Relaxed point defects in CdS (P63mc)

Each is one defect in a periodic cell, named by the atoms that it adds and removes. Nearby atoms may have rearranged, and its site needn't be the most stable one. Unless it was free, the lattice is the bulk crystal's, which may come from another functional.

P in place of one S atom (Cd24PS23, charge +1), relaxed in r2SCAN+rVV10:
48
Lattice="8.2896 0 -6.7334 -4.1448 7.179 -6.7334 4.1448 7.179 6.7334" pbc="T T T"
Cd 4.108 4.879 -10.131
Cd 1.824 8.289 -9.997
S 4.138 4.779 -7.607
S 2.157 8.393 -7.567
S 6.243 8.367 -7.546
Cd 2.07 5.968 -6.787
Cd 6.21 5.968 -6.759
Cd 0.038 9.527 -6.693
Cd 4.224 9.558 -6.657
P 8.957 3.045 -4.316
S 2.094 5.999 -4.264
S -2.153 6.095 -4.264
S 6.192 13.226 -4.278
S 4.15 2.445 -4.24
S 6.09 6.098 -4.225
S 0.251 9.408 -4.188
S 8.299 9.634 -4.214
S 4.2 9.62 -4.134
Cd -0.043 4.925 -3.546
Cd 2.064 1.259 -3.362
Cd -1.956 8.461 -3.351
Cd -0.016 11.768 -3.394
Cd 4.086 12.03 -3.416
Cd 4.088 4.817 -3.35
Cd 6.264 8.439 -3.314
Cd 2.262 8.288 -3.226
Cd 10.416 8.944 -3.175
Cd 7.605 4.612 -2.976
S -0.109 4.79 -1.038
S 2.103 1.233 -0.864
S -0.008 11.921 -0.865
S 4.116 11.999 -0.872
S 4.151 4.736 -0.83
S 6.231 8.378 -0.8
S 10.438 8.401 -0.771
S 2.104 8.232 -0.697
S 8.191 4.82 -0.596
Cd 10.376 5.958 -0.107
Cd 4.135 9.599 -0.091
Cd 2.029 13.2 -0.067
Cd 0.066 2.496 0.038
Cd 1.977 5.781 -0.045
Cd 0.043 9.53 -0.03
Cd 8.303 9.581 -0.038
Cd 6.088 6.038 0.123
S 1.752 4.968 2.399
S 4.195 9.65 2.452
S 6.085 6.029 2.629

P in place of one S atom (Cd24PS23, charge +3), relaxed in r2SCAN+rVV10:
48
Lattice="8.2896 0 -6.7334 -4.1448 7.179 -6.7334 4.1448 7.179 6.7334" pbc="T T T"
Cd 4.251 4.77 -10.098
Cd 2.338 8.042 -9.916
S 4.164 4.933 -7.597
S 2.087 8.389 -7.513
S 6.229 8.356 -7.464
S 6.228 1.359 -6.841
Cd 6.269 5.914 -6.671
Cd 2.088 6.015 -6.659
Cd 0.023 9.587 -6.685
Cd 4.149 9.577 -6.728
Cd 8.25 9.636 -6.648
Cd 6.233 13.126 -6.547
P 6.325 2.542 -5.015
S 4.21 2.613 -4.496
S -2.088 6.04 -4.271
S 6.224 6.042 -4.178
S 0.079 9.608 -4.167
S 4.129 9.562 -4.213
S 2.102 6.057 -4.147
S 8.363 9.529 -4.079
S 6.205 12.935 -4.07
Cd 0.005 4.874 -3.5
Cd 2.417 1.05 -3.439
Cd 6.173 8.426 -3.397
Cd 4.157 4.902 -3.318
Cd 0.078 11.96 -3.267
Cd 8.327 5.278 -3.204
Cd 2.136 8.41 -3.238
Cd 4.104 11.845 -3.214
Cd -1.587 8.156 -3.123
Cd 0.078 2.392 -1.016
S 2.204 1.166 -0.918
S 0.011 4.854 -0.939
S 6.117 8.26 -0.86
S 4.198 4.747 -0.832
S 8.366 4.792 -0.804
S -0.027 12.007 -0.77
S 2.063 8.408 -0.676
S 4.182 11.944 -0.705
Cd 8.011 9.724 -0.396
Cd 2.121 5.931 -0.122
Cd 2.08 13.159 -0.064
Cd 6.256 5.894 0.032
Cd 4.184 9.573 0.076
S 2.168 5.855 2.453
S 6.28 5.898 2.541
Cd 2.215 8.315 2.672
S 4.372 9.545 2.714

P in place of one S atom (Cd24PS23, charge +2, atomic moments summing to 0.6 μB), relaxed in r2SCAN+rVV10:
48
Lattice="8.2896 0 -6.7334 -4.1448 7.179 -6.7334 4.1448 7.179 6.7334" pbc="T T T"
Cd 4.121 4.851 -10.105
Cd 1.678 8.143 -9.964
S 4.113 4.771 -7.589
S 2.13 8.382 -7.57
S 6.246 8.4 -7.511
Cd -2.11 6.038 -6.767
Cd 2.064 5.971 -6.751
Cd 6.17 5.987 -6.808
Cd 0.043 9.545 -6.698
Cd 4.189 9.553 -6.683
P 9.114 3.071 -4.41
S 6.084 6.087 -4.269
S 6.183 13.138 -4.267
S 4.129 2.428 -4.217
S 2.113 5.973 -4.233
S -2.17 6.116 -4.237
S 0.245 9.421 -4.192
S 4.179 9.608 -4.17
S 8.288 9.611 -4.196
Cd -0.054 4.917 -3.584
Cd 4.082 11.982 -3.369
Cd 2.039 1.269 -3.314
Cd 4.115 4.787 -3.324
Cd 2.257 8.276 -3.252
Cd -1.899 8.437 -3.271
Cd 6.23 8.445 -3.325
Cd 0.116 11.758 -3.327
Cd 10.405 8.953 -3.154
Cd 7.827 4.945 -3.053
S -0.128 4.832 -1.057
S 2.069 1.266 -0.801
S 4.162 4.754 -0.807
S 6.222 8.363 -0.817
S -0.002 11.944 -0.837
S 4.108 12.008 -0.837
S 8.227 4.809 -0.67
S 2.101 8.296 -0.725
S 10.396 8.4 -0.749
Cd 1.977 5.855 -0.201
Cd 10.386 5.966 -0.068
Cd 4.155 9.601 -0.076
Cd -0.005 2.537 -0.042
Cd 0.049 9.56 0.004
Cd 8.261 9.582 -0.013
Cd 6.128 6.031 0.115
S 1.865 4.903 2.285
S 4.182 9.638 2.465
S 6.135 6.047 2.621

P in place of one S atom (Cd48PS47, charge -1), relaxed in r2SCAN+rVV10:
96
Lattice="0 0 13.4667 12.4345 7.179 0 0 14.3581 0" pbc="T T T"
Cd 4.109 2.375 0.024
Cd 2.042 5.966 0.016
Cd 6.209 5.978 0.008
Cd 10.362 6.019 0.024
Cd 4.144 9.573 0.004
Cd 8.316 9.559 0.014
Cd 10.394 13.146 0.025
Cd 2.071 13.196 0.014
Cd 6.223 13.161 0.009
Cd 8.286 16.752 0.008
Cd 12.433 16.757 0.009
Cd 12.433 9.576 0.083
P 0.012 2.403 2.541
S 2.075 6.024 2.548
S 6.205 5.977 2.543
S 0.006 9.603 2.545
S 4.151 9.577 2.537
S 8.266 9.554 2.546
S 2.116 13.148 2.547
S 6.247 13.156 2.545
S 8.296 16.756 2.542
S 10.332 5.977 2.552
S 10.376 13.205 2.551
S 4.179 16.732 2.552
Cd 2.013 1.234 3.345
Cd 0.011 4.717 3.35
Cd 4.117 4.772 3.343
Cd 10.436 8.425 3.337
Cd 8.334 11.949 3.342
Cd 0.007 12.013 3.343
Cd 8.281 4.787 3.366
Cd 2.073 8.395 3.362
Cd 6.215 8.371 3.361
Cd 4.168 11.966 3.362
Cd 6.234 15.549 3.366
Cd 10.373 15.575 3.366
S 0.001 4.816 5.923
S 4.144 4.787 5.892
S 8.28 4.781 5.909
S 2.071 8.384 5.905
S 6.208 8.373 5.904
S 10.329 8.362 5.912
S -0.001 11.964 5.893
S 4.15 11.961 5.905
S 8.286 11.968 5.892
S 2.095 15.537 5.919
S 6.222 15.553 5.909
S 10.358 15.566 5.91
Cd 4.141 2.393 6.725
Cd 2.074 5.985 6.728
Cd 6.21 5.98 6.73
Cd 10.36 5.984 6.722
Cd 4.143 9.572 6.731
Cd 8.284 9.575 6.727
Cd 12.427 9.567 6.662
Cd 2.072 13.158 6.729
Cd 6.22 13.161 6.731
Cd 10.361 13.164 6.723
Cd 8.287 16.752 6.74
Cd 12.433 16.758 6.731
S 12.431 9.571 9.221
S 4.155 2.399 9.265
S 2.086 5.99 9.269
S 6.215 5.981 9.273
S 4.144 9.573 9.271
S 8.276 9.582 9.268
S 2.072 13.145 9.269
S 6.22 13.163 9.273
S 10.349 13.172 9.263
S 8.289 16.752 9.282
S 12.432 16.754 9.273
S 10.36 20.328 9.263
Cd 2.065 1.2 10.067
Cd 4.143 4.783 10.117
Cd 8.29 4.79 10.113
Cd 2.07 8.376 10.108
Cd 6.218 8.375 10.108
Cd 10.365 8.378 10.072
Cd 4.147 11.967 10.109
Cd 8.293 11.968 10.117
Cd 12.433 11.959 10.065
Cd 6.213 15.556 10.113
Cd 10.363 15.553 10.115
Cd 12.431 19.147 10.117
S 2.068 1.2 12.582
S -0.001 4.786 12.583
S 8.293 4.79 12.649
S 2.07 8.373 12.644
S 6.219 8.376 12.644
S 10.363 8.378 12.587
S 4.143 11.97 12.644
S 6.208 15.559 12.649
S 4.135 4.779 12.653
S 8.299 11.966 12.653
S 10.36 15.551 12.65
S 12.431 19.153 12.653

P in place of one S atom (Cd48PS47, atomic moments summing to 0.6 μB), loosely relaxed in r2SCAN+rVV10:
96
Lattice="0 0 13.4667 12.4345 7.179 0 0 14.3581 0" pbc="T T T"
Cd 2.059 5.991 0.019
Cd 6.208 5.98 0.006
Cd 10.366 6.028 0.007
Cd 4.161 9.571 0.001
Cd 8.337 9.562 0.021
Cd 4.147 16.749 0.007
S 4.073 2.368 2.541
S 2.033 6 2.549
S 6.187 5.969 2.543
S 10.338 5.983 2.549
S 4.187 9.55 2.538
P 12.413 9.593 2.527
S 2.09 13.047 2.503
S 6.219 13.165 2.534
S 10.312 13.245 2.521
S 12.433 16.739 2.534
S 8.246 16.77 2.533
S 8.36 9.553 2.565
Cd 4.096 4.78 3.346
Cd 12.34 11.969 3.31
Cd 2.028 15.408 3.31
Cd 8.266 4.794 3.377
Cd 2.09 8.391 3.361
Cd 6.269 8.364 3.367
Cd 4.191 11.928 3.384
Cd 8.3 11.962 3.352
Cd 6.181 15.561 3.356
Cd 10.332 15.617 3.382
Cd 12.402 19.127 3.352
Cd 10.44 8.349 3.492
S 2.042 1.204 5.853
S 4.144 4.802 5.885
S 8.282 4.791 5.914
S 2.073 8.395 5.898
S 6.217 8.381 5.906
S 4.145 11.975 5.914
S 8.285 11.971 5.896
S 12.423 11.999 5.876
S 6.203 15.561 5.891
S 10.347 15.58 5.915
S 12.425 19.145 5.893
S 10.331 8.354 6.003
Cd 4.125 2.408 6.686
Cd 2.07 5.996 6.708
Cd 6.212 5.99 6.741
Cd 0 9.575 6.735
Cd 4.146 9.575 6.737
Cd 12.414 9.61 6.699
Cd 2.058 13.169 6.716
Cd 6.221 13.174 6.735
Cd 10.353 13.177 6.724
Cd 8.266 16.76 6.742
Cd 8.262 9.596 6.768
Cd 10.361 20.305 6.777
S 0.015 2.413 9.244
S 4.159 2.407 9.225
S 2.089 5.995 9.247
S 2.076 13.148 9.249
S 6.215 5.984 9.28
S 10.366 5.986 9.311
S 0.007 9.574 9.271
S 4.155 9.567 9.274
S 8.298 9.578 9.305
S 6.226 13.172 9.272
S 10.354 13.174 9.261
S 8.285 16.76 9.277
Cd 2.09 15.555 10.025
Cd 0.009 4.811 10.062
Cd 4.14 4.783 10.107
Cd 8.285 4.79 10.115
Cd 2.078 8.377 10.105
Cd 6.223 8.374 10.12
Cd 10.392 8.394 10.107
Cd 0.007 11.962 10.114
Cd 4.157 11.964 10.087
Cd 8.294 11.976 10.121
Cd 6.209 15.564 10.104
Cd 10.363 15.565 10.094
S 0.007 4.812 12.597
S 4.133 4.788 12.645
S 2.084 8.386 12.641
S 4.16 11.957 12.623
S 2.135 15.523 12.558
S 6.225 15.565 12.64
S 10.359 15.568 12.628
S 12.422 19.147 12.646
S 8.298 4.81 12.651
S 6.25 8.38 12.66
S 10.445 8.423 12.663
S 8.293 11.962 12.656
Cd 2.079 13.153 13.43
Cd 0.152 2.422 13.465
Cd 0.001 9.571 13.464
Cd 6.22 13.167 13.461
Cd 10.375 13.168 13.456
Cd 8.296 16.768 13.464
